Relaxed structures: Nb2Ru3Al

Films of Nb2Ru3Al with (110) faces were cut to different thicknesses. Each has the bulk's composition, and bare surfaces. The in-plane lattice was held at the bulk's, and all atoms relaxed.

Nb2Ru3Al (P4/mmm), relaxed in r2SCAN+D3(BJ)+SOC:
{"group": "P4/mmm", "cell": {"a": 3.097, "c": 9.242}, "sites": [["Al", "1b", 0, 0, 0.5], ["Nb", "2g", 0, 0, 0.1747], ["Ru", "1c", 0.5, 0.5, 0], ["Ru", "2h", 0.5, 0.5, 0.3406]]}

The (110) surface of Nb2Ru3Al (P4/mmm), 4.4 Å film, relaxed in r2SCAN:
12
Lattice="9.2805 0 0 0 4.3988 0 0 0 15.188" pbc="T T F"
Nb 1.653 2.199 6.482
Al 4.64 2.199 6.462
Nb 7.627 2.199 6.482
Ru 3.083 0 6.639
Ru 6.198 0 6.639
Ru 0 0 6.668
Ru 0 2.199 8.52
Ru 3.083 2.199 8.549
Ru 6.198 2.199 8.549
Nb 1.653 0 8.706
Al 4.64 0 8.726
Nb 7.627 0 8.706

The (110) surface of Nb2Ru3Al (P4/mmm), 4.4 Å film, relaxed in PBEsol:
12
Lattice="9.2303 0 0 0 4.3761 0 0 0 15.188" pbc="T T F"
Al 4.615 2.188 6.425
Nb 1.643 2.188 6.485
Nb 7.587 2.188 6.485
Ru 3.071 0 6.649
Ru 6.159 0 6.649
Ru 0 0 6.677
Ru 0 2.188 8.511
Ru 3.071 2.188 8.539
Ru 6.159 2.188 8.539
Nb 1.643 0 8.703
Nb 7.587 0 8.703
Al 4.615 0 8.763

The (110) surface of Nb2Ru3Al (P4/mmm), 4.4 Å film, relaxed in r2SCAN+D3(BJ)+SOC:
12
Lattice="9.2408 0 0 0 4.3799 0 0 0 15.188" pbc="T T F"
Al 4.62 2.19 6.436
Nb 1.648 2.19 6.472
Nb 7.592 2.19 6.472
Ru 3.079 0 6.641
Ru 6.162 0 6.641
Ru 0 0 6.665
Ru 0 2.19 8.523
Ru 3.079 2.19 8.547
Ru 6.162 2.19 8.547
Nb 1.648 0 8.717
Nb 7.592 0 8.717
Al 4.62 0 8.752

The (110) surface of Nb2Ru3Al (P4/mmm), 6.6 Å film, relaxed in r2SCAN:
18
Lattice="9.2805 0 0 0 4.3988 0 0 0 17.376" pbc="T T F"
Nb 1.67 2.199 6.409
Al 4.64 2.199 6.4
Nb 7.611 2.199 6.409
Ru 0 0 6.64
Ru 3.136 0 6.641
Ru 6.144 0 6.641
Nb 1.61 0 8.688
Al 4.64 0 8.688
Nb 7.671 0 8.688
Ru 0 2.199 8.688
Ru 3.067 2.199 8.688
Ru 6.213 2.199 8.688
Ru 0 0 10.736
Ru 3.136 0 10.736
Ru 6.144 0 10.736
Nb 1.67 2.199 10.967
Al 4.64 2.199 10.976
Nb 7.611 2.199 10.967

The (110) surface of Nb2Ru3Al (P4/mmm), 6.6 Å film, relaxed in PBEsol:
18
Lattice="9.2303 0 0 0 4.3761 0 0 0 17.376" pbc="T T F"
Nb 1.656 2.188 6.427
Al 4.615 2.188 6.387
Nb 7.574 2.188 6.427
Ru 0 0 6.649
Ru 3.118 0 6.648
Ru 6.112 0 6.648
Nb 1.596 0 8.688
Al 4.615 0 8.688
Nb 7.634 0 8.688
Ru 0 2.188 8.688
Ru 3.053 2.188 8.688
Ru 6.178 2.188 8.688
Ru 0 0 10.727
Ru 3.118 0 10.728
Ru 6.112 0 10.728
Nb 1.656 2.188 10.949
Nb 7.574 2.188 10.949
Al 4.615 2.188 10.989

The (110) surface of Nb2Ru3Al (P4/mmm), 6.6 Å film, relaxed in r2SCAN+D3(BJ)+SOC:
18
Lattice="9.2408 0 0 0 4.3799 0 0 0 17.376" pbc="T T F"
Nb 1.662 2.19 6.404
Al 4.62 2.19 6.396
Nb 7.579 2.19 6.404
Ru 0 0 6.638
Ru 3.127 0 6.637
Ru 6.114 0 6.637
Nb 1.605 0 8.688
Al 4.62 0 8.688
Nb 7.636 0 8.688
Ru 0 2.19 8.688
Ru 3.062 2.19 8.688
Ru 6.179 2.19 8.688
Ru 0 0 10.738
Ru 3.127 0 10.739
Ru 6.114 0 10.739
Nb 1.662 2.19 10.972
Al 4.62 2.19 10.98
Nb 7.579 2.19 10.972

The (110) surface of Nb2Ru3Al (P4/mmm), 8.8 Å film, relaxed in r2SCAN:
24
Lattice="9.2805 0 0 0 4.3988 0 0 0 19.5641" pbc="T T F"
Nb 1.671 2.199 6.362
Al 4.64 2.199 6.402
Nb 7.609 2.199 6.362
Ru 0 0 6.643
Ru 3.144 0 6.655
Ru 6.136 0 6.655
Nb 1.623 0 8.63
Nb 7.657 0 8.63
Ru 0 2.199 8.626
Al 4.64 0 8.73
Ru 3.1 2.199 8.681
Ru 6.181 2.199 8.681
Al 4.64 2.199 10.834
Ru 0 0 10.938
Ru 3.1 0 10.883
Ru 6.181 0 10.883
Nb 1.623 2.199 10.934
Nb 7.657 2.199 10.934
Ru 0 2.199 12.921
Ru 3.144 2.199 12.909
Ru 6.136 2.199 12.909
Nb 1.671 0 13.202
Al 4.64 0 13.162
Nb 7.609 0 13.202

The (110) surface of Nb2Ru3Al (P4/mmm), 8.8 Å film, relaxed in PBEsol:
24
Lattice="9.2303 0 0 0 4.3761 0 0 0 19.5641" pbc="T T F"
Nb 1.656 2.188 6.389
Al 4.615 2.188 6.393
Nb 7.574 2.188 6.389
Ru 0 0 6.658
Ru 3.125 0 6.665
Ru 6.106 0 6.665
Nb 1.612 0 8.641
Nb 7.618 0 8.641
Ru 0 2.188 8.629
Al 4.615 0 8.732
Ru 3.083 2.188 8.683
Ru 6.147 2.188 8.683
Al 4.615 2.188 10.832
Ru 0 0 10.935
Ru 3.083 0 10.881
Ru 6.147 0 10.881
Nb 1.612 2.188 10.923
Nb 7.618 2.188 10.923
Ru 0 2.188 12.906
Ru 3.125 2.188 12.899
Ru 6.106 2.188 12.899
Nb 1.656 0 13.176
Al 4.615 0 13.171
Nb 7.574 0 13.176

The (110) surface of Nb2Ru3Al (P4/mmm), 8.8 Å film, relaxed in r2SCAN+D3(BJ)+SOC:
24
Lattice="9.2408 0 0 0 4.3799 0 0 0 19.5641" pbc="T T F"
Nb 1.663 2.19 6.36
Al 4.62 2.19 6.4
Nb 7.578 2.19 6.36
Ru 0 0 6.644
Ru 3.135 0 6.656
Ru 6.106 0 6.656
Nb 1.617 0 8.633
Nb 7.623 0 8.633
Ru 0 2.19 8.631
Al 4.62 0 8.734
Ru 3.092 2.19 8.684
Ru 6.149 2.19 8.684
Al 4.62 2.19 10.83
Ru 0 0 10.933
Ru 3.092 0 10.88
Ru 6.149 0 10.88
Nb 1.617 2.19 10.931
Nb 7.623 2.19 10.931
Ru 0 2.19 12.921
Ru 3.135 2.19 12.909
Ru 6.106 2.19 12.909
Nb 1.663 0 13.204
Al 4.62 0 13.164
Nb 7.578 0 13.204
